Relaxed structures: FrLuSe2

In FrLuSe2, every Lu atom was replaced by Sc, Y or In. Each began in the structure of FrLuSe2, and the atoms and the lattice relaxed within its symmetry.

FrLuSe2 (R-3m), relaxed in PBEsol+SOC (VASP):
{"group": "R-3m", "cell": {"a": 4.123, "c": 25.084}, "sites": [["Fr", "3a", 0, 0, 0], ["Lu", "3b", 0, 0, 0.5], ["Se", "6c", 0, 0, 0.2271]]}

FrLuSe2 (R-3m), relaxed in r2SCAN+D3(BJ)-ATM (our DFT code):
{"group": "R-3m", "cell": {"a": 4.152, "c": 25.397}, "sites": [["Fr", "3a", 0, 0, 0], ["Lu", "3b", 0, 0, 0.5], ["Se", "6c", 0, 0, 0.2263]]}

FrLuSe2 (R-3m), relaxed in MS0 (VASP):
{"group": "R-3m", "cell": {"a": 4.183, "c": 25.37}, "sites": [["Fr", "3a", 0, 0, 0], ["Lu", "3b", 0, 0, 0.5], ["Se", "6c", 0, 0, 0.2259]]}

FrLuSe2 (R-3m), relaxed in HISS (our DFT code):
{"group": "R-3m", "cell": {"a": 4.184, "c": 25.316}, "sites": [["Fr", "3a", 0, 0, 0], ["Lu", "3b", 0, 0, 0.5], ["Se", "6c", 0, 0, 0.2264]]}

FrScSe2 (R-3m), relaxed in PBEsol (our DFT code):
{"group": "R-3m", "cell": {"a": 4.008, "c": 24.847}, "sites": [["Fr", "3a", 0, 0, 0], ["Sc", "3b", 0, 0, 0.5], ["Se", "6c", 0, 0, 0.225]]}

FrScSe2 (R-3m), relaxed in r2SCAN+D3(BJ)-ATM (our DFT code):
{"group": "R-3m", "cell": {"a": 4.04, "c": 25.167}, "sites": [["Fr", "3a", 0, 0, 0], ["Sc", "3b", 0, 0, 0.5], ["Se", "6c", 0, 0, 0.2245]]}

FrScSe2 (R-3m), relaxed in MS0 (VASP):
{"group": "R-3m", "cell": {"a": 4.091, "c": 25.19}, "sites": [["Fr", "3a", 0, 0, 0], ["Sc", "3b", 0, 0, 0.5], ["Se", "6c", 0, 0, 0.2245]]}

FrScSe2 (R-3m), relaxed in HISS (our DFT code):
{"group": "R-3m", "cell": {"a": 4.053, "c": 25.095}, "sites": [["Fr", "3a", 0, 0, 0], ["Sc", "3b", 0, 0, 0.5], ["Se", "6c", 0, 0, 0.2244]]}

FrScSe2 (R-3m), relaxed in HSE06 (VASP):
{"group": "R-3m", "cell": {"a": 4.065, "c": 25.134}, "sites": [["Fr", "3a", 0, 0, 0], ["Sc", "3b", 0, 0, 0.5], ["Se", "6c", 0, 0, 0.2244]]}

FrYSe2 (R-3m), relaxed in PBEsol (our DFT code):
{"group": "R-3m", "cell": {"a": 4.199, "c": 25.135}, "sites": [["Fr", "3a", 0, 0, 0], ["Se", "6c", 0, 0, 0.2279], ["Y", "3b", 0, 0, 0.5]]}

FrYSe2 (R-3m), relaxed in r2SCAN+D3(BJ)-ATM (our DFT code):
{"group": "R-3m", "cell": {"a": 4.235, "c": 25.464}, "sites": [["Fr", "3a", 0, 0, 0], ["Se", "6c", 0, 0, 0.2274], ["Y", "3b", 0, 0, 0.5]]}

FrYSe2 (R-3m), relaxed in MS0 (VASP):
{"group": "R-3m", "cell": {"a": 4.279, "c": 25.466}, "sites": [["Fr", "3a", 0, 0, 0], ["Se", "6c", 0, 0, 0.2272], ["Y", "3b", 0, 0, 0.5]]}

FrYSe2 (R-3m), relaxed in HISS (our DFT code):
{"group": "R-3m", "cell": {"a": 4.252, "c": 25.365}, "sites": [["Fr", "3a", 0, 0, 0], ["Se", "6c", 0, 0, 0.2272], ["Y", "3b", 0, 0, 0.5]]}

FrInSe2 (R-3m), relaxed in PBEsol (our DFT code):
{"group": "R-3m", "cell": {"a": 4.12, "c": 24.882}, "sites": [["Fr", "3a", 0, 0, 0], ["In", "3b", 0, 0, 0.5], ["Se", "6c", 0, 0, 0.2258]]}

FrInSe2 (R-3m), relaxed in PBEsol+SOC (VASP):
{"group": "R-3m", "cell": {"a": 4.121, "c": 24.864}, "sites": [["Fr", "3a", 0, 0, 0], ["In", "3b", 0, 0, 0.5], ["Se", "6c", 0, 0, 0.2259]]}

FrInSe2 (R-3m), relaxed in r2SCAN+D3(BJ)-ATM (our DFT code):
{"group": "R-3m", "cell": {"a": 4.126, "c": 25.245}, "sites": [["Fr", "3a", 0, 0, 0], ["In", "3b", 0, 0, 0.5], ["Se", "6c", 0, 0, 0.2252]]}

FrInSe2 (R-3m), relaxed in MS0 (VASP):
{"group": "R-3m", "cell": {"a": 4.165, "c": 25.217}, "sites": [["Fr", "3a", 0, 0, 0], ["In", "3b", 0, 0, 0.5], ["Se", "6c", 0, 0, 0.2249]]}

FrInSe2 (R-3m), relaxed in HISS (our DFT code):
{"group": "R-3m", "cell": {"a": 4.12, "c": 25.105}, "sites": [["Fr", "3a", 0, 0, 0], ["In", "3b", 0, 0, 0.5], ["Se", "6c", 0, 0, 0.2246]]}

FrInSe2 (R-3m), relaxed in HSE06 (VASP):
{"group": "R-3m", "cell": {"a": 4.149, "c": 25.168}, "sites": [["Fr", "3a", 0, 0, 0], ["In", "3b", 0, 0, 0.5], ["Se", "6c", 0, 0, 0.2248]]}

FrScSe2 (R-3m), held on the lattice of FrLuSe2, relaxed in r2SCAN (our DFT code):
{"group": "R-3m", "cell": {"a": 4.176, "c": 25.488}, "sites": [["Fr", "3a", 0, 0, 0], ["Sc", "3b", 0, 0, 0.5], ["Se", "6c", 0, 0, 0.2229]]}

FrScSe2 (R-3m), held on the lattice of FrLuSe2, relaxed in PBEsol (our DFT code):
{"group": "R-3m", "cell": {"a": 4.123, "c": 25.079}, "sites": [["Fr", "3a", 0, 0, 0], ["Sc", "3b", 0, 0, 0.5], ["Se", "6c", 0, 0, 0.2236]]}

FrScSe2 (R-3m), held on the lattice of FrLuSe2, relaxed in r2SCAN+D3(BJ)-ATM (our DFT code):
{"group": "R-3m", "cell": {"a": 4.152, "c": 25.396}, "sites": [["Fr", "3a", 0, 0, 0], ["Sc", "3b", 0, 0, 0.5], ["Se", "6c", 0, 0, 0.2232]]}

FrScSe2 (R-3m), held on the lattice of FrLuSe2, relaxed in MS0 (VASP):
{"group": "R-3m", "cell": {"a": 4.183, "c": 25.374}, "sites": [["Fr", "3a", 0, 0, 0], ["Sc", "3b", 0, 0, 0.5], ["Se", "6c", 0, 0, 0.2233]]}

FrScSe2 (R-3m), held on the lattice of FrLuSe2, relaxed in HISS (our DFT code):
{"group": "R-3m", "cell": {"a": 4.184, "c": 25.308}, "sites": [["Fr", "3a", 0, 0, 0], ["Sc", "3b", 0, 0, 0.5], ["Se", "6c", 0, 0, 0.2228]]}

FrScSe2 (R-3m), held on the lattice of FrLuSe2, relaxed in HSE06 (VASP):
{"group": "R-3m", "cell": {"a": 4.199, "c": 25.385}, "sites": [["Fr", "3a", 0, 0, 0], ["Sc", "3b", 0, 0, 0.5], ["Se", "6c", 0, 0, 0.2227]]}
